Relaxed structures: I4/mcm Ta2Ni(110) on Fd-3m LiGa(111)

3 cells of Ta2Ni(110) on 4 of LiGa(111), with [1-1-3] along [10-1]; the film is strained by +3.8% and −0.4% in the plane and −1.1% along its normal. The learned potential PET-MAD placed the film on the substrate, for up to three pairs of terminations. DFT then relaxed up to 6 Å on each side of the interface, with the rest of the substrate held and the rest of the film rigid, and the same atoms of each slab alone.

The strained slab of I4/mcm Ta2Ni(110) alone (18 Ni and 36 Ta atoms), relaxed in r2SCAN+rVV10:
54
Lattice="8.682 0 0 -4.341 7.5188 0 0 0 24" pbc="T T F"
Ta 2.027 2.115 6.465
Ta -0.96 2.318 6.465
Ta -2.314 4.622 6.465
Ta 3.381 4.824 6.465
Ta 2.027 7.128 6.465
Ta -0.96 7.331 6.465
Ta 4.875 2.215 7.475
Ta 0.534 4.722 7.475
Ta -3.807 7.228 7.475
Ni 7.046 0.962 8.479
Ni 0.534 2.215 8.477
Ni 2.705 3.469 8.479
Ni 4.875 4.722 8.477
Ni -1.636 5.975 8.479
Ni 0.534 7.228 8.477
Ta 2.704 0.962 9.217
Ta -1.636 3.469 9.217
Ta 2.704 5.975 9.217
Ta -0.148 0.912 10.609
Ta 5.557 1.013 10.609
Ta 4.193 3.418 10.609
Ta 1.216 3.519 10.609
Ta -0.148 5.924 10.609
Ta -3.125 6.025 10.609
Ta 2.705 0.961 11.992
Ta -1.636 3.468 11.992
Ta 2.705 5.974 11.992
Ni 7.045 0.963 12.767
Ni 0.534 2.216 12.767
Ni 2.704 3.469 12.767
Ni 4.875 4.722 12.767
Ni -1.637 5.975 12.767
Ni 0.534 7.228 12.767
Ta 4.876 2.216 13.51
Ta 0.535 4.722 13.51
Ta -3.806 7.228 13.51
Ta 2.006 2.164 14.89
Ta -0.945 2.264 14.89
Ta -2.335 4.67 14.89
Ta 3.396 4.771 14.89
Ta 2.006 7.177 14.89
Ta -0.945 7.277 14.89
Ta 4.873 2.218 16.221
Ta 0.532 4.724 16.221
Ta -3.809 7.23 16.221
Ni 7.042 0.962 17.072
Ni 0.532 2.216 17.072
Ni 2.701 3.469 17.072
Ni 4.873 4.722 17.072
Ni -1.64 5.975 17.072
Ni 0.532 7.228 17.072
Ta 2.703 0.964 17.486
Ta -1.638 3.47 17.486
Ta 2.703 5.976 17.486

The interface (32 Ga, 32 Li, 18 Ni and 36 Ta atoms), relaxed in r2SCAN+rVV10:
118
Lattice="8.682 0 0 -4.341 7.5188 0 0 0 40.32" pbc="T T F"
Li 4.338 0.001 6.985
Li 8.679 0.001 6.985
Li 2.167 3.76 6.985
Li 6.508 3.76 6.985
Ga 2.169 1.25 8.027
Ga 6.51 1.25 8.027
Ga -0.001 5.01 8.027
Ga 4.34 5.01 8.027
Ga 0 2.504 8.741
Ga 4.341 2.504 8.741
Ga -2.17 6.263 8.741
Ga 2.171 6.263 8.741
Li 2.168 3.758 9.718
Li 6.509 3.758 9.718
Li -0.003 7.517 9.718
Li 4.338 7.517 9.718
Li 2.166 1.25 10.671
Li 6.507 1.25 10.671
Li -0.005 5.01 10.671
Li 4.336 5.01 10.671
Ga -0.001 2.504 11.55
Ga 4.34 2.504 11.55
Ga -2.171 6.263 11.55
Ga 2.17 6.263 11.55
Ga 0 0 12.437
Ga 4.341 0 12.437
Ga -2.171 3.759 12.437
Ga 2.171 3.759 12.437
Li 2.171 1.253 13.323
Li 6.511 1.253 13.323
Li 0 5.013 13.323
Li 4.341 5.013 13.323
Li 0 2.506 14.209
Li 4.341 2.506 14.209
Li -2.17 6.266 14.209
Li 2.171 6.266 14.209
Ga 0 0 15.095
Ga 4.341 0 15.095
Ga -2.171 3.759 15.095
Ga 2.171 3.759 15.095
Ga 6.539 1.249 15.942
Ga 0.08 4.989 15.911
Ga 2.156 1.227 15.976
Ga 4.334 5.008 15.988
Li -2.108 6.139 16.806
Li 4.317 2.52 16.906
Li -0.002 2.53 17.018
Li 2.188 6.305 17.212
Li 4.201 0.051 17.566
Li -4.184 7.273 17.882
Li 6.271 3.879 18.086
Li 2.382 3.827 18.172
Ga 6.498 1.396 18.539
Ga 0.074 4.965 18.477
Ga 2.077 1.19 18.706
Ga -1.866 6.045 19.5
Ga 4.075 2.325 19.654
Ga -0.009 2.637 19.69
Ga 4.419 5.007 19.72
Li 0.324 7.356 19.829
Ga 2.959 7.043 19.945
Li 1.587 4.934 20.806
Li 6.09 2.49 21.032
Li 1.423 0.058 21.055
Ni 1.632 2.461 21.533
Ni 3.819 3.673 21.633
Ni -2.708 5.015 21.627
Ni -0.608 1.216 21.658
Ni -0.66 6.199 21.688
Ni 1.556 7.447 21.784
Ta 3.783 1.209 22.479
Ta -0.473 3.71 22.48
Ta 3.717 6.177 22.462
Ta 0.901 1.177 23.753
Ta 6.633 1.266 23.833
Ta 2.323 3.75 23.761
Ta 5.27 3.682 23.77
Ta 0.885 6.152 23.815
Ta -2.069 6.252 23.785
Ta 3.76 1.207 25.179
Ta -0.572 3.7 25.181
Ta 3.772 6.21 25.169
Ni -0.561 1.194 25.94
Ni 1.598 2.454 25.93
Ni 3.772 3.707 25.932
Ni -2.743 4.963 25.942
Ni -0.576 6.21 25.943
Ni 1.597 7.466 25.943
Ta 5.94 2.453 26.716
Ta 1.599 4.959 26.716
Ta -2.742 7.466 26.716
Ta 3.075 2.403 28.098
Ta 0.123 2.505 28.097
Ta -1.266 4.909 28.098
Ta 4.464 5.011 28.097
Ta 3.075 7.415 28.098
Ta 0.123 7.517 28.097
Ta 5.941 2.453 29.439
Ta 1.6 4.959 29.439
Ta -2.741 7.465 29.439
Ni -0.568 1.199 30.253
Ni 1.601 2.454 30.252
Ni 3.772 3.705 30.253
Ni -2.74 4.96 30.252
Ni -0.569 6.211 30.253
Ni 1.601 7.466 30.252
Ta 3.769 1.198 30.971
Ta -0.572 3.704 30.971
Ta 3.769 6.211 30.971
Ta 0.901 1.164 32.379
Ta 6.647 1.234 32.378
Ta 2.306 3.741 32.378
Ta 5.242 3.671 32.379
Ta -2.035 6.247 32.378
Ta 0.901 6.177 32.379
Ta 3.775 1.2 33.488
Ta -0.566 3.706 33.488
Ta 3.775 6.212 33.488

The strained slab of I4/mcm Ta2Ni(110) alone (18 Ni and 36 Ta atoms), relaxed in r2SCAN+rVV10:
54
Lattice="8.682 0 0 -4.341 7.5188 0 0 0 25.6" pbc="T T F"
Ni -0.558 1.176 6.912
Ni 1.612 2.429 6.922
Ni 3.783 3.682 6.912
Ni -2.729 4.935 6.922
Ni -0.558 6.188 6.912
Ni 1.612 7.441 6.922
Ta 3.785 1.177 7.69
Ta -0.556 3.683 7.69
Ta 3.785 6.19 7.69
Ta 0.921 1.119 8.974
Ta 6.647 1.231 8.974
Ta 5.262 3.625 8.974
Ta 2.306 3.737 8.974
Ta 0.921 6.131 8.974
Ta -2.035 6.244 8.974
Ta 3.784 1.174 10.34
Ta -0.557 3.68 10.34
Ta 3.784 6.187 10.34
Ni -0.557 1.175 11.112
Ni 1.614 2.428 11.105
Ni 3.784 3.681 11.112
Ni -2.728 4.934 11.105
Ni -0.557 6.187 11.112
Ni 1.613 7.44 11.105
Ta 5.954 2.427 11.885
Ta 1.613 4.934 11.885
Ta -2.728 7.44 11.885
Ta 3.09 2.377 13.267
Ta 0.137 2.479 13.266
Ta -1.251 4.883 13.267
Ta 4.478 4.985 13.266
Ta 3.09 7.39 13.267
Ta 0.137 7.492 13.266
Ta 5.955 2.427 14.608
Ta 1.614 4.933 14.608
Ta -2.727 7.44 14.608
Ni -0.554 1.173 15.421
Ni 1.615 2.428 15.421
Ni 3.787 3.679 15.421
Ni -2.726 4.934 15.421
Ni -0.554 6.186 15.421
Ni 1.615 7.44 15.421
Ta 3.783 1.172 16.14
Ta -0.558 3.679 16.14
Ta 3.783 6.185 16.14
Ta 0.915 1.139 17.548
Ta 6.661 1.209 17.547
Ta 5.256 3.645 17.548
Ta 2.32 3.715 17.547
Ta -2.021 6.221 17.547
Ta 0.915 6.151 17.548
Ta 3.789 1.174 18.657
Ta -0.552 3.68 18.657
Ta 3.789 6.187 18.657

The interface (32 Ga, 32 Li, 18 Ni and 36 Ta atoms), relaxed in r2SCAN+rVV10:
118
Lattice="8.682 0 0 -4.341 7.5188 0 0 0 40.32" pbc="T T F"
Li 4.338 0.001 7.205
Li 8.679 0.001 7.205
Li 2.167 3.76 7.205
Li 6.508 3.76 7.205
Ga 2.169 1.25 8.248
Ga 6.51 1.25 8.248
Ga -0.001 5.01 8.248
Ga 4.34 5.01 8.248
Ga 0 2.504 8.961
Ga 4.341 2.504 8.961
Ga -2.17 6.263 8.961
Ga 2.171 6.263 8.961
Li 2.168 3.758 9.939
Li 6.509 3.758 9.939
Li -0.003 7.517 9.939
Li 4.338 7.517 9.939
Li 2.166 1.25 10.892
Li 6.507 1.25 10.892
Li -0.005 5.01 10.892
Li 4.336 5.01 10.892
Ga -0.001 2.504 11.771
Ga 4.34 2.504 11.771
Ga -2.171 6.263 11.771
Ga 2.17 6.263 11.771
Ga 0 0 12.657
Ga 4.341 0 12.657
Ga -2.171 3.759 12.657
Ga 2.171 3.759 12.657
Li 2.171 1.253 13.543
Li 6.511 1.253 13.543
Li 0 5.013 13.543
Li 4.341 5.013 13.543
Li 0 2.506 14.43
Li 4.341 2.506 14.43
Li -2.17 6.266 14.43
Li 2.171 6.266 14.43
Ga 0 0 15.316
Ga 4.341 0 15.316
Ga -2.171 3.759 15.316
Ga 2.171 3.759 15.316
Ga 6.537 1.234 16.097
Ga 0.026 5.035 16.073
Ga 2.173 1.225 16.22
Ga 4.407 5.01 16.337
Li -0.02 2.594 16.994
Li 4.364 2.293 17.233
Li 2.068 6.339 17.189
Li -2.027 6.332 17.448
Li 0.057 0.099 17.913
Li 2.307 3.739 17.953
Li 6.389 3.816 18.323
Ga 6.455 1.233 18.629
Ga 0.099 4.987 18.568
Li 4.122 0.019 18.993
Ga 4.275 5.215 19.148
Ga 2.041 1.456 19.17
Ga -0.139 2.663 19.575
Ga 1.943 6.32 19.852
Ga 4.277 2.601 20.027
Li 8.219 0.132 20.467
Li 2.055 3.962 20.637
Li -1.039 4.817 20.73
Ga -2.286 6.98 20.813
Li 6.509 2.007 20.908
Ta 4.771 4.851 21.907
Ta 0.411 7.355 22.024
Ta 0.394 2.329 22.235
Ni 2.591 6.091 22.442
Ni 4.739 2.353 22.493
Ni 2.587 1.151 22.602
Ni -1.767 3.564 22.695
Ni 0.483 4.818 22.654
Ni -3.924 7.365 22.654
Ta -1.736 6.082 23.436
Ta 6.872 1.021 23.509
Ta 2.669 3.637 23.486
Ta 4.079 1.045 24.764
Ta 5.437 3.642 24.77
Ta 4.071 6.043 24.762
Ta 1.114 6.154 24.771
Ta 1.118 1.134 24.852
Ta -0.254 3.553 24.858
Ta 6.923 1.086 26.211
Ta 2.61 3.605 26.199
Ta -1.742 6.109 26.176
Ni 2.596 1.092 26.966
Ni 4.767 2.345 26.966
Ni -1.745 3.599 26.966
Ni 0.426 4.852 26.966
Ni 2.596 6.105 26.966
Ni -3.915 7.358 26.966
Ta 0.426 2.344 27.742
Ta 4.767 4.85 27.742
Ta 0.426 7.356 27.742
Ta 6.25 2.287 29.082
Ta 3.285 2.407 29.082
Ta 1.909 4.793 29.082
Ta -1.056 4.913 29.082
Ta -2.432 7.299 29.082
Ta 3.285 7.42 29.082
Ta 0.424 2.341 30.51
Ta 4.765 4.847 30.51
Ta 0.424 7.354 30.51
Ni 2.597 1.09 31.211
Ni 4.769 2.342 31.209
Ni -1.744 3.596 31.211
Ni 0.428 4.848 31.209
Ni 2.597 6.103 31.211
Ni -3.913 7.355 31.209
Ta 6.939 1.09 32.23
Ta 2.599 3.596 32.23
Ta -1.742 6.103 32.23
Ta 4.107 0.986 33.211
Ta 1.088 1.201 33.214
Ta -0.234 3.492 33.211
Ta 5.429 3.707 33.214
Ta 4.107 5.998 33.211
Ta 1.088 6.214 33.214

The strained slab of I4/mcm Ta2Ni(110) alone (18 Ni and 36 Ta atoms), relaxed in r2SCAN+rVV10:
54
Lattice="8.682 0 0 -4.341 7.5188 0 0 0 24" pbc="T T F"
Ta 0.445 2.38 6.445
Ta 4.786 4.886 6.445
Ta 0.445 7.393 6.445
Ni 2.615 1.127 6.893
Ni 4.785 2.38 6.879
Ni -1.726 3.634 6.893
Ni 0.445 4.886 6.878
Ni 2.615 6.14 6.893
Ni -3.896 7.393 6.879
Ta 6.956 1.127 7.755
Ta 2.615 3.634 7.755
Ta -1.725 6.14 7.755
Ta 4.101 1.073 9.077
Ta 1.128 1.181 9.077
Ta -0.24 3.58 9.077
Ta 5.469 3.687 9.077
Ta 4.101 6.086 9.078
Ta 1.128 6.193 9.077
Ta 6.956 1.127 10.473
Ta 2.615 3.634 10.473
Ta -1.726 6.14 10.473
Ni 2.615 1.127 11.238
Ni 4.786 2.38 11.238
Ni -1.726 3.634 11.238
Ni 0.445 4.887 11.238
Ni 2.615 6.14 11.238
Ni -3.896 7.393 11.238
Ta 0.445 2.379 12.014
Ta 4.786 4.885 12.014
Ta 0.445 7.392 12.014
Ta 6.268 2.322 13.354
Ta 3.303 2.442 13.354
Ta 1.927 4.828 13.354
Ta -1.038 4.949 13.354
Ta -2.414 7.334 13.354
Ta 3.303 7.455 13.354
Ta 0.443 2.376 14.782
Ta 4.784 4.883 14.782
Ta 0.442 7.389 14.782
Ni 2.616 1.125 15.483
Ni 4.788 2.377 15.481
Ni -1.725 3.632 15.483
Ni 0.447 4.884 15.481
Ni 2.616 6.138 15.483
Ni -3.894 7.39 15.481
Ta 6.958 1.125 16.501
Ta 2.617 3.631 16.501
Ta -1.724 6.138 16.501
Ta 4.126 1.021 17.483
Ta 1.107 1.236 17.486
Ta -0.215 3.527 17.483
Ta 5.448 3.743 17.486
Ta 4.126 6.034 17.483
Ta 1.107 6.249 17.486
